Relaxed structures from a DFT study of the aqueous cleavage of the Zn-O bond of Zn(OH)(H2O)2-OIn(OH)2(H2O) (a cluster model of an oxide of In, Ga, Zn or Sn, such as IGZO or ITO) by H2O2 (keeping its O-O bond); 3 further explicit waters

They can include metastable forms and fragments. Learned potentials proposed many of the starting structures.

The reactants' complex (17 H, 1 In, 12 O and 1 Zn atoms, singlet), relaxed in B3LYP-D4 in a continuum of water:
31
pbc="F F F"
O -0.841 -2.046 -1.21
In 0.223 -0.574 -2.205
O 0.633 -0.566 -4.213
O 2.176 -1.613 -1.559
O 0.899 1.007 -0.961
Zn -0.186 1.317 0.691
O 0.348 0.017 2.052
O 0.521 3.082 1.53
O -1.581 0.79 -2.478
O 0.436 -2.957 0.857
O 1.523 -2.012 0.989
O -3.137 -0.962 0.091
O 1.884 1.732 3.397
O -1.99 1.436 -0.019
H -1.665 -1.675 -0.825
H 1.434 -1.084 -4.384
H 2.304 -2.481 -1.974
H 2.044 -1.788 -0.581
H -0.412 -0.316 2.551
H 1.068 3.621 0.936
H 1.114 2.794 2.28
H -2.352 0.319 -2.833
H -1.848 1.12 -1.546
H -0.065 -2.613 0.037
H 1.069 -1.194 1.42
H -2.768 -0.035 0.136
H -3.12 -1.286 1.004
H 1.33 0.981 3.034
H 1.596 1.851 4.315
H -2.473 2.238 0.225
H 1.839 0.898 -0.756

The products' complex (17 H, 1 In, 12 O and 1 Zn atoms, singlet), relaxed in B3LYP-D4 in a continuum of water:
31
pbc="F F F"
O -2.601 -0.734 0.596
In -2.083 1.27 -0.373
O -3.873 2.091 0.232
O -0.652 1.425 1.334
O -2.044 0.104 -2.139
Zn 0.966 -1.12 -0.439
O 0.199 -1.054 -2.302
O 2.764 -2.12 -0.544
O -0.309 -1.933 0.764
O 1.534 0.704 0.115
O 1.671 1.555 -1.066
O -0.733 2.659 -1.215
O 4.09 -0.033 0.461
O -0.593 -0.663 3.087
H -2.892 -0.629 1.516
H -3.846 3.052 0.109
H -0.748 0.735 2.043
H -0.391 -1.245 2.302
H -0.732 -0.58 -2.273
H 3.441 -1.471 -0.196
H 3.046 -2.358 -1.442
H -0.32 -2.9 0.716
H -1.739 -1.28 0.645
H -2.721 -0.589 -2.095
H 0.758 1.979 -1.145
H -0.951 2.788 -2.15
H 4.345 -0.102 1.393
H 0.257 1.227 0.931
H 3.184 0.383 0.459
H 0.745 -0.543 -2.919
H 0.229 -0.616 3.597

An intermediate (17 H, 1 In, 12 O and 1 Zn atoms, singlet), relaxed in B3LYP-D4 in a continuum of water:
31
pbc="F F F"
O -1.774 -2.681 0.486
In 0.077 -1.554 1.167
O 1.776 -0.093 1.62
O 0.839 -3.178 2.157
O 0.421 -1.224 -0.892
Zn -1.06 -0.134 -1.734
O 2.196 1.015 -2.804
O -2.562 -1.33 -1.533
O -0.198 0.194 -3.568
O -1.014 1.657 -0.905
O -1.923 1.775 0.232
O -1.204 -0.116 1.993
O 0.462 1.013 3.76
O 1.488 1.8 -0.269
H -1.583 -3.587 0.194
H 1.735 0.627 0.928
H 1.711 -2.952 2.515
H 1.736 2.698 -0.005
H 2.026 1.367 -1.893
H -2.166 -2.183 -0.336
H -3.388 -0.856 -1.359
H 0.723 0.554 -3.387
H -0.649 0.858 -4.114
H 1.28 -0.799 -1.038
H -1.613 1.07 0.873
H -2.04 -0.522 2.269
H 0.396 1.979 3.722
H 1.514 0.36 2.461
H -0.29 0.675 3.201
H 2.6 1.746 -3.295
H 0.484 1.818 -0.446

An intermediate (17 H, 1 In, 12 O and 1 Zn atoms, singlet), relaxed in B3LYP-D4 in a continuum of water:
31
pbc="F F F"
O -1.81 -2.456 1.177
In 0.028 -1.038 1.652
O 1.592 0.434 1.642
O 0.854 -2.428 2.934
O 0.287 -1.218 -0.458
Zn -1.181 -0.401 -1.484
O 3.017 -0.236 -0.5
O -2.692 -1.508 -1.107
O -0.287 0.173 -3.199
O -1.46 1.541 -0.752
O -2.412 1.722 0.313
O -1.481 0.302 2.229
O 1.807 1.477 -2.31
O 0.799 2.416 0.133
H -1.528 -3.369 1.007
H 1.127 1.716 0.79
H 0.221 -3.147 3.084
H 0.816 3.269 0.592
H 2.641 0.004 0.395
H -2.233 -2.134 0.31
H -3.518 -1.007 -1.057
H -0.819 0.746 -3.774
H 0.534 0.706 -2.936
H 1.182 -0.908 -0.696
H -2.043 1.13 1.073
H -2.234 -0.199 2.577
H 2.361 0.803 -1.858
H 1.936 0.632 2.525
H 1.455 1.991 -1.55
H 3.638 -0.964 -0.355
H -0.597 1.952 -0.398
